Relaxed structures from a DFT study of interstitial Ti inside the layer in free-standing monolayer 2H-MoSe2

They can include metastable forms and reference structures, such as a clean host or a free molecule. Learned potentials proposed many of the starting structures, and made any amorphous part.

A slab (Mo36Se72Ti, charge -2), relaxed in r2SCAN+rVV10:
109
Lattice="19.822 0 0 -9.911 17.1663 0 0 0 19" pbc="T T F"
Se -0.004 2.258 7.607
Se -7.958 16.033 7.606
Se 7.956 16.037 7.61
Se 6.604 1.908 7.826
Se 9.909 1.907 7.828
Se 13.213 1.907 7.828
Se -1.677 4.839 7.826
Se 1.672 4.839 7.825
Se 4.955 4.765 7.827
Se 8.257 4.767 7.829
Se 11.56 4.766 7.83
Se 14.862 4.765 7.828
Se -3.308 7.648 7.815
Se 3.304 7.649 7.816
Se 6.607 7.627 7.828
Se 9.908 7.626 7.83
Se 13.211 7.626 7.828
Se -0.002 7.66 7.811
Se -4.94 10.476 7.815
Se -1.647 10.492 7.813
Se 1.645 10.493 7.814
Se 4.937 10.477 7.817
Se 8.259 10.487 7.828
Se 11.558 10.487 7.827
Se -6.559 13.294 7.825
Se -3.277 13.333 7.809
Se -0.001 13.343 7.813
Se 3.275 13.334 7.813
Se 6.555 13.295 7.828
Se -4.884 16.194 7.824
Se -1.634 16.202 7.815
Se 1.632 16.202 7.816
Se 4.882 16.194 7.829
Se 3.279 1.892 7.873
Se 16.536 1.894 7.875
Se 9.908 13.372 7.874
Mo 0.001 0 8.389
Mo -1.628 2.947 9.487
Mo 1.621 2.947 9.485
Mo 4.956 2.86 9.484
Mo 8.257 2.859 9.483
Mo 11.56 2.859 9.484
Mo 14.86 2.861 9.487
Mo 6.605 5.72 9.483
Mo 9.909 5.72 9.485
Mo 13.212 5.721 9.484
Mo -3.322 5.762 9.48
Mo -0.002 5.781 9.479
Mo 3.317 5.762 9.479
Mo -4.952 8.584 9.479
Mo -1.651 8.6 9.476
Mo 1.647 8.6 9.477
Mo 4.948 8.584 9.48
Mo 8.256 8.58 9.484
Mo 11.561 8.58 9.484
Mo -6.581 11.407 9.479
Mo -3.289 11.435 9.475
Mo -0.002 11.442 9.475
Mo 3.285 11.436 9.478
Mo 6.578 11.408 9.481
Mo 9.909 11.437 9.486
Mo -8.172 14.281 9.485
Mo -4.905 14.272 9.477
Mo -1.639 14.292 9.475
Mo 1.636 14.292 9.477
Mo 4.901 14.273 9.482
Mo 8.17 14.283 9.488
Mo -6.548 17.095 9.484
Mo 6.545 17.098 9.488
Mo -3.262 17.157 9.478
Mo -0.002 17.158 9.479
Mo 3.259 17.158 9.481
Ti 0.001 0.001 10.577
Se 3.275 1.889 11.099
Se 6.605 1.903 11.139
Se 9.908 1.903 11.136
Se 13.211 1.904 11.141
Se 16.542 1.892 11.103
Se -1.676 4.844 11.133
Se 1.672 4.843 11.133
Se 4.952 4.767 11.139
Se 8.256 4.765 11.139
Se 11.561 4.766 11.139
Se 14.865 4.768 11.14
Se 3.301 7.65 11.141
Se 6.603 7.628 11.137
Se 9.909 7.627 11.139
Se 13.215 7.629 11.137
Se -3.305 7.651 11.141
Se -0.002 7.663 11.143
Se -4.937 10.478 11.14
Se -1.647 10.493 11.138
Se 1.642 10.493 11.139
Se 4.934 10.478 11.142
Se 8.256 10.488 11.141
Se 11.563 10.488 11.14
Se -6.554 13.292 11.132
Se -3.276 13.332 11.141
Se -0.002 13.341 11.138
Se 3.272 13.332 11.145
Se 6.552 13.293 11.135
Se 9.91 13.378 11.102
Se -4.881 16.191 11.131
Se -1.635 16.199 11.14
Se 1.63 16.199 11.142
Se 4.878 16.192 11.134
Se -0.002 2.277 11.393
Se -7.94 16.024 11.392
Se 7.94 16.027 11.394

A slab (Mo36Se72Ti, charge -2), relaxed in r2SCAN+rVV10:
109
Lattice="19.822 0 0 -9.911 17.1663 0 0 0 19" pbc="T T F"
Se 4.719 10.369 7.726
Se 11.796 10.37 7.725
Se 8.258 16.446 7.697
Se 3.306 1.92 7.842
Se 6.611 1.917 7.844
Se 9.905 1.917 7.844
Se 13.209 1.92 7.842
Se 0.013 1.978 7.833
Se 16.502 1.978 7.833
Se -1.653 4.784 7.832
Se 1.634 4.771 7.83
Se 4.947 4.767 7.843
Se 11.568 4.768 7.843
Se 14.881 4.771 7.83
Se -3.277 7.612 7.829
Se -0.03 7.612 7.829
Se 3.229 7.576 7.836
Se 13.286 7.576 7.835
Se -4.874 10.465 7.842
Se -1.653 10.477 7.831
Se 1.568 10.465 7.842
Se -6.557 13.341 7.835
Se 3.251 13.341 7.835
Se -3.286 13.356 7.84
Se -0.02 13.355 7.84
Se -1.653 16.226 7.842
Se 8.258 4.792 7.853
Se 6.57 7.645 7.859
Se 9.945 7.645 7.858
Se 8.259 10.504 7.872
Se 6.518 13.321 7.876
Se 9.997 13.322 7.876
Se -8.258 16.238 7.854
Se -4.951 16.218 7.85
Se 1.645 16.218 7.85
Se 4.951 16.238 7.854
Mo 3.308 0.023 9.5
Mo 6.612 0.01 9.5
Mo 9.904 0.01 9.501
Mo 13.207 0.022 9.5
Mo 0.01 0.111 9.5
Mo 16.507 0.111 9.5
Mo -1.653 2.904 9.5
Mo 1.657 2.897 9.5
Mo 4.956 2.863 9.5
Mo 8.257 2.874 9.5
Mo 11.56 2.863 9.5
Mo 14.858 2.896 9.5
Mo -3.294 5.725 9.5
Mo -0.013 5.725 9.5
Mo 3.269 5.694 9.5
Mo 6.584 5.73 9.5
Mo 9.932 5.73 9.5
Mo 13.246 5.694 9.5
Mo -4.899 8.546 9.5
Mo 1.592 8.546 9.5
Mo -1.653 8.572 9.5
Mo 4.824 8.565 9.5
Mo 8.258 8.56 9.5
Mo 11.691 8.565 9.5
Mo 6.159 11.205 9.5
Mo 10.357 11.206 9.5
Mo -6.518 11.399 9.5
Mo -3.262 11.443 9.5
Mo -0.045 11.442 9.501
Mo 3.212 11.399 9.5
Mo 8.257 12.47 9.5
Mo -8.161 14.331 9.5
Mo -4.927 14.297 9.501
Mo -1.653 14.316 9.501
Mo 1.621 14.297 9.501
Mo 4.854 14.33 9.5
Ti 8.257 14.853 9.5
Se 8.258 4.792 11.147
Se 6.57 7.645 11.141
Se 9.945 7.645 11.141
Se 8.258 10.504 11.128
Se 6.518 13.321 11.124
Se 9.997 13.322 11.124
Se -8.258 16.238 11.147
Se 4.952 16.238 11.146
Se 3.306 1.92 11.159
Se 6.611 1.917 11.157
Se 9.905 1.917 11.157
Se 13.209 1.92 11.158
Se 0.013 1.977 11.167
Se 16.502 1.977 11.167
Se -1.653 4.784 11.168
Se 1.634 4.771 11.17
Se 4.948 4.768 11.157
Se 11.568 4.768 11.156
Se 14.881 4.771 11.17
Se -3.277 7.612 11.171
Se -0.03 7.612 11.172
Se 3.229 7.576 11.164
Se 13.286 7.576 11.164
Se -4.874 10.465 11.158
Se -1.653 10.477 11.17
Se 1.568 10.465 11.158
Se -6.557 13.34 11.165
Se 3.251 13.341 11.166
Se -3.286 13.355 11.161
Se -0.02 13.355 11.161
Se -4.951 16.218 11.151
Se -1.653 16.226 11.16
Se 1.645 16.218 11.151
Se 4.72 10.369 11.275
Se 11.796 10.37 11.275
Se 8.258 16.446 11.303

A slab (Mo36Se72Ti), relaxed in r2SCAN+rVV10:
109
Lattice="19.822 0 0 -9.911 17.1663 0 0 0 19" pbc="T T F"
Se 8.261 15.269 7.057
Ti 18.167 0.001 8.3
Se 0.002 1.95 8.548
Se 16.515 1.951 8.549
Se 6.529 13.298 8.524
Se 9.99 13.297 8.524
Se 3.317 1.905 8.608
Se 6.61 1.91 8.61
Se 9.909 1.911 8.611
Se 13.202 1.905 8.608
Se -1.652 4.787 8.605
Se 1.664 4.779 8.61
Se 4.96 4.769 8.61
Se 8.26 4.767 8.612
Se 11.559 4.769 8.61
Se 14.854 4.779 8.611
Se -3.305 7.63 8.605
Se 0.001 7.631 8.604
Se 3.305 7.628 8.602
Se 6.606 7.62 8.601
Se 9.913 7.62 8.602
Se 13.214 7.629 8.603
Se -4.947 10.484 8.593
Se -1.652 10.486 8.599
Se 1.644 10.484 8.593
Se 4.941 10.472 8.576
Se 8.26 10.466 8.56
Se 11.578 10.472 8.576
Se -6.579 13.345 8.567
Se 3.276 13.345 8.567
Se -3.297 13.35 8.596
Se -0.006 13.35 8.596
Se -8.302 16.234 8.598
Se -4.962 16.217 8.598
Se -1.651 16.214 8.602
Se 1.659 16.218 8.598
Se 4.998 16.235 8.599
Mo 8.259 14.402 10.007
Mo 8.259 8.583 10.249
Mo -6.605 11.444 10.237
Mo 3.302 11.444 10.237
Mo 6.61 11.427 10.213
Mo 9.909 11.427 10.213
Mo -8.243 14.301 10.203
Mo -4.953 14.302 10.247
Mo 1.65 14.302 10.247
Mo 4.94 14.301 10.204
Mo 9.913 -0.002 10.259
Mo 0.022 0.051 10.316
Mo 16.495 0.051 10.318
Mo -1.651 2.881 10.26
Mo 1.657 2.862 10.259
Mo 4.956 2.863 10.267
Mo 8.259 2.862 10.27
Mo 11.563 2.863 10.268
Mo 14.861 2.862 10.26
Mo -3.307 5.725 10.264
Mo 0.004 5.725 10.263
Mo 3.31 5.728 10.266
Mo 6.608 5.722 10.267
Mo 9.91 5.722 10.268
Mo 13.208 5.728 10.266
Mo -4.957 8.583 10.259
Mo -1.651 8.583 10.262
Mo 1.654 8.583 10.259
Mo 4.956 8.585 10.255
Mo 11.563 8.585 10.255
Mo -3.302 11.443 10.255
Mo -0.001 11.443 10.254
Mo -1.652 14.304 10.256
Mo -6.614 17.164 10.262
Mo -3.305 17.165 10.259
Mo 3.311 17.164 10.263
Se 6.682 13.408 11.771
Se 9.837 13.408 11.771
Se 8.259 16.181 11.837
Se -0.002 1.948 11.942
Se 3.297 1.904 11.918
Se 6.606 1.902 11.923
Se 9.912 1.902 11.923
Se 13.222 1.904 11.92
Se 16.521 1.949 11.943
Se -1.651 4.778 11.919
Se 1.661 4.767 11.919
Se 4.958 4.77 11.926
Se 8.259 4.77 11.927
Se 11.561 4.771 11.927
Se 14.858 4.768 11.92
Se -3.307 7.634 11.92
Se 0.004 7.634 11.92
Se 3.309 7.639 11.92
Se 6.61 7.639 11.915
Se 9.908 7.639 11.915
Se 13.21 7.639 11.92
Se -4.962 10.497 11.907
Se -1.651 10.493 11.915
Se 1.659 10.497 11.907
Se 4.968 10.512 11.894
Se 8.259 10.508 11.889
Se 11.551 10.512 11.895
Se -6.622 13.351 11.89
Se -3.307 13.351 11.911
Se 0.004 13.351 11.911
Se 3.318 13.35 11.89
Se -8.246 16.167 11.921
Se -4.957 16.205 11.911
Se -1.652 16.21 11.915
Se 1.653 16.205 11.911
Se 4.943 16.167 11.922

A slab (Mo36Se72Ti), relaxed in HSE06:
109
Lattice="19.6876 0 0 -9.8438 17.05 0 0 0 19" pbc="T T F"
Se 8.205 15.139 7.072
Ti 8.203 17.039 8.298
Se 0.004 1.943 8.546
Se 16.404 1.944 8.546
Se 6.475 13.2 8.523
Se 9.933 13.2 8.523
Se 3.297 1.892 8.609
Se 6.566 1.897 8.612
Se 9.842 1.897 8.612
Se 13.11 1.892 8.608
Se 1.654 4.749 8.61
Se 4.927 4.736 8.61
Se 8.204 4.734 8.612
Se 11.481 4.736 8.61
Se 14.753 4.749 8.61
Se -1.64 4.756 8.606
Se -3.282 7.58 8.606
Se 0.001 7.58 8.605
Se 3.283 7.577 8.604
Se 6.561 7.568 8.603
Se 9.846 7.568 8.603
Se 13.125 7.577 8.604
Se -4.913 10.413 8.596
Se -1.64 10.415 8.602
Se 1.633 10.413 8.596
Se 4.907 10.399 8.578
Se 8.204 10.391 8.561
Se 11.501 10.399 8.579
Se -6.53 13.253 8.569
Se -3.274 13.259 8.599
Se -0.007 13.259 8.599
Se 3.25 13.253 8.569
Se -8.235 16.126 8.598
Se -4.925 16.106 8.601
Se -1.64 16.103 8.605
Se 1.644 16.106 8.601
Se 4.954 16.126 8.597
Mo 8.204 14.293 9.99
Mo 4.922 8.526 10.249
Mo 8.204 8.524 10.243
Mo 11.485 8.526 10.25
Mo 6.566 11.347 10.207
Mo 9.841 11.347 10.207
Mo -6.559 11.366 10.233
Mo 3.279 11.366 10.233
Mo -8.185 14.202 10.196
Mo -4.918 14.205 10.244
Mo 1.638 14.205 10.244
Mo 4.904 14.202 10.195
Mo 3.279 -0.002 10.256
Mo 13.128 -0.002 10.256
Mo 0.03 0.059 10.303
Mo 16.377 0.059 10.303
Mo 1.648 2.844 10.252
Mo 4.923 2.843 10.261
Mo 8.204 2.842 10.264
Mo 11.484 2.843 10.261
Mo 14.759 2.844 10.252
Mo -1.64 2.862 10.252
Mo -3.284 5.687 10.257
Mo 0.004 5.687 10.256
Mo 3.288 5.689 10.259
Mo 6.564 5.682 10.261
Mo 9.843 5.682 10.261
Mo 13.119 5.689 10.259
Mo -4.923 8.525 10.254
Mo -1.64 8.524 10.256
Mo 1.643 8.525 10.254
Mo -3.279 11.365 10.251
Mo -0.001 11.365 10.25
Mo -1.64 14.207 10.253
Mo -3.281 17.048 10.255
Mo 0.001 17.048 10.255
Se 6.64 13.319 11.753
Se 9.768 13.319 11.753
Se 8.203 16.069 11.803
Se 0 1.937 11.928
Se 3.275 1.891 11.905
Se 6.562 1.89 11.91
Se 9.845 1.89 11.91
Se 13.132 1.891 11.905
Se 16.408 1.937 11.928
Se -1.64 4.744 11.904
Se 1.65 4.735 11.904
Se 4.924 4.738 11.913
Se 8.204 4.737 11.914
Se 11.483 4.738 11.913
Se 14.757 4.735 11.905
Se -3.284 7.582 11.907
Se 0.004 7.582 11.907
Se 3.287 7.586 11.907
Se 6.566 7.586 11.902
Se 9.841 7.586 11.902
Se 13.121 7.586 11.907
Se -4.928 10.425 11.896
Se -1.64 10.421 11.904
Se 1.648 10.425 11.896
Se 4.935 10.439 11.882
Se 8.204 10.435 11.876
Se 11.472 10.439 11.883
Se -6.577 13.26 11.878
Se -3.284 13.26 11.901
Se 0.004 13.26 11.9
Se 3.297 13.26 11.878
Se -8.19 16.057 11.906
Se -4.922 16.095 11.9
Se -1.64 16.1 11.905
Se 1.642 16.095 11.9
Se 4.91 16.056 11.906

A slab (Mo36Se72Ti, charge +2), relaxed in HSE06:
109
Lattice="19.6876 0 0 -9.8438 17.05 0 0 0 19" pbc="T T F"
Se 4.729 10.306 7.724
Se 11.673 10.301 7.748
Se 8.212 16.361 7.671
Se 3.292 1.914 7.845
Se 6.565 1.901 7.844
Se 9.833 1.902 7.845
Se 13.111 1.906 7.844
Se 0.027 1.997 7.827
Se 4.922 4.732 7.844
Se 11.484 4.728 7.845
Se 14.773 4.739 7.838
Se -1.642 4.76 7.841
Se 1.638 4.757 7.838
Se 3.24 7.536 7.843
Se 13.17 7.529 7.845
Se -3.266 7.573 7.841
Se -0.012 7.579 7.841
Se -4.855 10.405 7.845
Se -1.641 10.416 7.836
Se 1.578 10.413 7.847
Se -6.507 13.248 7.844
Se -3.265 13.269 7.841
Se -0.027 13.274 7.846
Se 3.209 13.258 7.829
Se -1.65 16.117 7.843
Se 1.615 16.122 7.846
Se 16.385 1.943 7.858
Se 8.202 4.736 7.85
Se 6.552 7.57 7.854
Se 9.857 7.566 7.853
Se 8.199 10.445 7.899
Se 9.948 13.186 7.851
Se 6.482 13.257 7.852
Se -8.198 16.132 7.86
Se -4.917 16.114 7.853
Se 4.892 16.109 7.862
Mo 3.279 0.022 9.5
Mo 6.564 0.013 9.5
Mo 9.827 0.012 9.5
Mo 13.1 0.017 9.5
Mo 16.382 0.044 9.5
Mo 0.013 0.148 9.5
Mo 4.93 2.848 9.5
Mo 8.199 2.845 9.5
Mo 11.473 2.843 9.5
Mo -1.63 2.882 9.5
Mo 1.661 2.889 9.5
Mo 14.747 2.868 9.5
Mo -3.279 5.689 9.5
Mo -0.002 5.696 9.5
Mo 3.272 5.669 9.5
Mo 6.552 5.683 9.5
Mo 9.852 5.679 9.5
Mo 13.14 5.657 9.5
Mo -4.891 8.509 9.5
Mo -1.639 8.528 9.5
Mo 1.618 8.516 9.5
Mo 4.862 8.497 9.5
Mo 8.202 8.49 9.5
Mo 11.545 8.484 9.5
Mo 6.116 11.161 9.5
Mo 10.226 11.157 9.5
Mo -6.493 11.331 9.5
Mo -3.247 11.373 9.5
Mo -0.035 11.373 9.5
Mo 3.224 11.36 9.5
Mo 8.147 12.48 9.5
Mo -8.109 14.223 9.5
Mo -4.896 14.205 9.5
Mo -1.649 14.226 9.5
Mo 1.611 14.22 9.5
Mo 4.804 14.202 9.5
Ti 8.509 14.886 9.5
Se 16.385 1.943 11.142
Se 8.202 4.736 11.15
Se 6.552 7.57 11.147
Se 9.857 7.566 11.147
Se 8.199 10.445 11.101
Se 9.948 13.186 11.149
Se 6.483 13.257 11.148
Se -8.199 16.132 11.14
Se -4.917 16.114 11.147
Se 4.892 16.109 11.138
Se 3.292 1.914 11.155
Se 6.565 1.901 11.156
Se 9.833 1.902 11.155
Se 13.111 1.906 11.156
Se 0.027 1.997 11.173
Se 4.922 4.732 11.157
Se 11.484 4.728 11.155
Se 14.773 4.739 11.162
Se -1.642 4.76 11.159
Se 1.638 4.757 11.162
Se 3.24 7.536 11.158
Se 13.17 7.529 11.156
Se -3.266 7.573 11.159
Se -0.012 7.579 11.159
Se -4.855 10.405 11.155
Se -1.641 10.416 11.164
Se 1.578 10.413 11.153
Se -6.507 13.248 11.156
Se -3.265 13.269 11.159
Se -0.027 13.274 11.154
Se 3.209 13.258 11.171
Se -1.649 16.117 11.157
Se 1.615 16.122 11.154
Se 4.729 10.306 11.276
Se 11.673 10.301 11.252
Se 8.212 16.361 11.329

A slab (Mo36Se72Ti, charge +2, net moment 2 μB), relaxed in HSE06:
109
Lattice="19.6876 0 0 -9.8438 17.05 0 0 0 19" pbc="T T F"
Se 4.717 10.29 7.738
Se 11.686 10.307 7.745
Se 8.221 16.369 7.692
Se 3.311 1.92 7.847
Se 6.581 1.904 7.843
Se 9.848 1.901 7.847
Se 13.12 1.903 7.847
Se 0.045 1.984 7.833
Se 16.396 1.976 7.827
Se 4.933 4.733 7.844
Se 11.492 4.731 7.842
Se 14.776 4.742 7.841
Se -1.631 4.756 7.845
Se 1.647 4.754 7.835
Se 3.239 7.529 7.843
Se 13.175 7.533 7.846
Se -3.263 7.572 7.84
Se -0.012 7.572 7.84
Se -4.849 10.408 7.844
Se -1.64 10.413 7.837
Se 1.568 10.4 7.842
Se 3.212 13.238 7.835
Se -3.258 13.27 7.842
Se -0.018 13.27 7.847
Se -4.892 16.117 7.849
Se -1.633 16.116 7.843
Se 1.632 16.114 7.845
Se 8.213 4.737 7.851
Se 6.556 7.567 7.853
Se 9.862 7.57 7.854
Se 8.203 10.442 7.901
Se 6.443 13.196 7.854
Se 9.94 13.219 7.852
Se -6.513 13.264 7.856
Se 4.925 16.116 7.869
Se -8.164 16.15 7.853
Mo 3.314 0.028 9.5
Mo 6.583 0.016 9.5
Mo 9.846 0.006 9.5
Mo 13.113 0.012 9.5
Mo 0.057 0.125 9.5
Mo 16.391 0.131 9.5
Mo 8.213 2.846 9.501
Mo 11.487 2.849 9.501
Mo -1.627 2.869 9.5
Mo 1.671 2.891 9.5
Mo 4.948 2.851 9.501
Mo 14.767 2.863 9.5
Mo -3.273 5.69 9.5
Mo 0.009 5.69 9.5
Mo 3.277 5.662 9.501
Mo 6.562 5.683 9.501
Mo 9.863 5.681 9.501
Mo 13.142 5.658 9.501
Mo -4.885 8.511 9.501
Mo -1.638 8.522 9.501
Mo 1.613 8.508 9.501
Mo 4.86 8.482 9.501
Mo 8.206 8.485 9.502
Mo 11.551 8.491 9.501
Mo 6.134 11.148 9.501
Mo 10.25 11.164 9.501
Mo -6.485 11.333 9.501
Mo 3.202 11.329 9.501
Mo -3.244 11.373 9.501
Mo -0.033 11.367 9.501
Mo 8.183 12.461 9.501
Mo -4.884 14.215 9.501
Mo -1.639 14.225 9.5
Mo 1.622 14.214 9.501
Mo 4.802 14.194 9.501
Mo -8.125 14.261 9.501
Ti 8.389 14.86 9.5
Se 6.555 7.567 11.149
Se 9.863 7.57 11.148
Se 8.203 10.442 11.102
Se 6.442 13.196 11.148
Se 9.94 13.219 11.149
Se -6.513 13.265 11.146
Se 4.925 16.116 11.132
Se -8.164 16.151 11.148
Se 3.311 1.92 11.154
Se 6.581 1.903 11.158
Se 9.848 1.901 11.154
Se 13.12 1.903 11.154
Se 0.045 1.984 11.168
Se 16.396 1.976 11.173
Se 4.933 4.733 11.157
Se 8.213 4.736 11.15
Se 11.492 4.731 11.159
Se 14.777 4.742 11.16
Se -1.631 4.755 11.155
Se 1.647 4.754 11.166
Se 3.239 7.529 11.159
Se 13.175 7.533 11.156
Se -3.263 7.572 11.162
Se -0.012 7.572 11.161
Se -4.849 10.408 11.158
Se -1.64 10.413 11.164
Se 1.568 10.4 11.159
Se 3.212 13.239 11.166
Se -3.258 13.271 11.159
Se -0.018 13.27 11.154
Se -4.892 16.118 11.151
Se -1.633 16.116 11.157
Se 1.632 16.114 11.156
Se 4.717 10.29 11.264
Se 11.686 10.307 11.258
Se 8.221 16.369 11.308

A slab (Mo36Se72Ti, charge +1, net moment 1 μB), relaxed in HSE06:
109
Lattice="19.6876 0 0 -9.8438 17.05 0 0 0 19" pbc="T T F"
Se -1.643 4.961 7.731
Se -8.009 15.988 7.732
Se 4.724 15.988 7.731
Se 6.572 1.896 7.845
Se 9.831 1.896 7.845
Se 8.201 4.736 7.846
Se -3.302 7.645 7.843
Se 0.017 7.645 7.843
Se 3.287 7.584 7.845
Se 6.563 7.575 7.846
Se 9.84 7.575 7.846
Se 13.115 7.584 7.845
Se -4.914 10.423 7.837
Se -1.643 10.435 7.84
Se 1.629 10.423 7.837
Se 4.917 10.407 7.845
Se 11.486 10.407 7.845
Se -6.514 13.209 7.843
Se 3.229 13.209 7.843
Se -3.268 13.251 7.84
Se -0.017 13.251 7.84
Se -4.855 16.083 7.843
Se -1.643 16.09 7.837
Se 1.57 16.083 7.843
Se 0.035 1.915 7.88
Se 3.307 1.881 7.855
Se 13.095 1.881 7.855
Se 16.367 1.914 7.879
Se 4.927 4.738 7.852
Se 11.476 4.738 7.852
Se 1.642 4.764 7.855
Se 14.76 4.765 7.855
Se 8.201 10.41 7.852
Se 6.536 13.241 7.855
Se 9.866 13.241 7.855
Se 8.201 16.057 7.88
Ti 18.045 0.945 9.5
Mo 4.937 2.836 9.5
Mo 8.201 2.843 9.5
Mo 11.466 2.836 9.5
Mo 1.699 2.875 9.5
Mo 14.703 2.875 9.5
Mo -1.643 3.303 9.5
Mo 3.284 5.698 9.5
Mo 6.567 5.685 9.5
Mo 9.836 5.685 9.5
Mo 13.118 5.698 9.5
Mo -3.279 5.772 9.5
Mo -0.007 5.772 9.5
Mo 4.923 8.522 9.5
Mo 8.201 8.516 9.5
Mo 11.48 8.522 9.5
Mo -4.94 8.554 9.5
Mo -1.643 8.56 9.5
Mo 1.655 8.554 9.5
Mo -6.546 11.336 9.5
Mo 3.26 11.335 9.5
Mo -3.278 11.368 9.5
Mo -0.008 11.368 9.5
Mo 6.549 11.352 9.5
Mo 9.854 11.352 9.5
Mo 8.201 14.136 9.5
Mo -8.125 14.166 9.5
Mo -4.892 14.188 9.5
Mo -1.643 14.2 9.5
Mo 1.607 14.188 9.5
Mo 4.839 14.165 9.5
Mo -9.445 16.817 9.5
Mo 6.16 16.817 9.5
Mo -6.489 16.999 9.5
Mo -3.248 17.047 9.5
Mo -0.037 17.046 9.5
Mo 3.204 16.999 9.5
Se 0.035 1.915 11.12
Se 3.307 1.881 11.145
Se 13.095 1.881 11.145
Se 16.366 1.915 11.12
Se 4.927 4.738 11.148
Se 11.476 4.738 11.148
Se 1.642 4.765 11.145
Se 14.76 4.765 11.145
Se 8.201 10.41 11.148
Se 6.536 13.241 11.145
Se 9.866 13.241 11.145
Se 8.201 16.058 11.12
Se 6.572 1.896 11.155
Se 9.831 1.896 11.155
Se 8.201 4.736 11.154
Se -3.302 7.645 11.157
Se 0.017 7.645 11.157
Se 3.287 7.584 11.155
Se 6.563 7.575 11.154
Se 9.84 7.575 11.154
Se 13.115 7.584 11.155
Se -4.914 10.423 11.163
Se -1.643 10.435 11.16
Se 1.629 10.423 11.163
Se 4.917 10.407 11.155
Se 11.486 10.407 11.155
Se -6.514 13.209 11.157
Se 3.229 13.209 11.157
Se -3.268 13.251 11.16
Se -0.017 13.251 11.16
Se -4.855 16.083 11.157
Se -1.643 16.09 11.163
Se 1.57 16.083 11.157
Se -1.643 4.961 11.268
Se -8.009 15.988 11.269
Se 4.724 15.988 11.268

A slab (Mo36Se72Ti, charge +1, net moment 1 μB), relaxed in HSE06:
109
Lattice="19.6876 0 0 -9.8438 17.05 0 0 0 19" pbc="T T F"
Se 4.717 10.301 7.743
Se 11.692 10.302 7.743
Se 8.205 16.359 7.687
Se 3.297 1.916 7.847
Se 6.571 1.903 7.845
Se 9.839 1.903 7.845
Se 13.113 1.916 7.847
Se 0.027 1.969 7.844
Se 16.383 1.969 7.844
Se 1.636 4.75 7.837
Se 4.923 4.734 7.846
Se 11.487 4.734 7.846
Se -1.639 4.757 7.843
Se 14.773 4.75 7.838
Se 3.234 7.534 7.845
Se 13.175 7.535 7.846
Se -3.264 7.574 7.841
Se -0.015 7.574 7.841
Se -4.846 10.408 7.843
Se -1.639 10.416 7.839
Se 1.568 10.408 7.842
Se -3.26 13.271 7.843
Se -0.018 13.271 7.843
Se -1.639 16.117 7.846
Se 8.205 4.739 7.853
Se 6.55 7.571 7.854
Se 9.86 7.572 7.854
Se 8.205 10.441 7.9
Se 6.464 13.214 7.855
Se 9.945 13.216 7.856
Se -6.514 13.26 7.856
Se 3.236 13.259 7.855
Se -8.182 16.141 7.854
Se -4.905 16.116 7.852
Se 1.627 16.116 7.852
Se 4.904 16.14 7.854
Mo 3.296 0.025 9.5
Mo 6.572 0.014 9.5
Mo 9.837 0.014 9.5
Mo 13.114 0.025 9.5
Mo 0.033 0.095 9.5
Mo 16.377 0.094 9.5
Mo 4.935 2.85 9.5
Mo 8.205 2.847 9.5
Mo 11.474 2.85 9.5
Mo -1.639 2.88 9.5
Mo 1.661 2.884 9.5
Mo 14.749 2.884 9.5
Mo -3.277 5.692 9.5
Mo -0.001 5.692 9.5
Mo 3.267 5.664 9.5
Mo 6.554 5.685 9.5
Mo 9.855 5.685 9.501
Mo 13.142 5.665 9.501
Mo -4.885 8.514 9.501
Mo -1.639 8.526 9.5
Mo 1.607 8.514 9.5
Mo 4.857 8.488 9.5
Mo 8.205 8.487 9.5
Mo 11.552 8.489 9.501
Mo 6.145 11.162 9.5
Mo 10.263 11.162 9.5
Mo -6.48 11.328 9.501
Mo 3.201 11.327 9.5
Mo -3.245 11.374 9.5
Mo -0.033 11.374 9.5
Mo 8.204 12.457 9.5
Mo -4.888 14.212 9.5
Mo -1.639 14.223 9.5
Mo 1.61 14.211 9.5
Mo -8.124 14.258 9.5
Mo 4.846 14.258 9.5
Ti 8.206 14.851 9.5
Se 8.205 4.739 11.148
Se 6.55 7.571 11.146
Se 9.859 7.572 11.147
Se 8.204 10.441 11.101
Se 6.463 13.214 11.145
Se 9.945 13.216 11.144
Se -6.514 13.26 11.145
Se 3.236 13.259 11.145
Se -8.182 16.141 11.146
Se -4.905 16.116 11.148
Se 1.628 16.116 11.148
Se 4.904 16.14 11.146
Se 3.297 1.916 11.153
Se 6.571 1.903 11.155
Se 9.839 1.902 11.155
Se 13.113 1.916 11.153
Se 0.027 1.969 11.156
Se 16.383 1.969 11.156
Se 1.636 4.75 11.163
Se 4.923 4.734 11.154
Se 11.487 4.734 11.155
Se 14.773 4.75 11.163
Se -1.639 4.757 11.157
Se 3.234 7.534 11.155
Se 13.175 7.535 11.156
Se -3.263 7.574 11.16
Se -0.015 7.574 11.16
Se -4.846 10.408 11.158
Se -1.639 10.416 11.162
Se 1.568 10.408 11.158
Se -3.26 13.271 11.157
Se -0.018 13.271 11.157
Se -1.639 16.117 11.154
Se 4.716 10.301 11.257
Se 11.692 10.302 11.258
Se 8.205 16.359 11.313
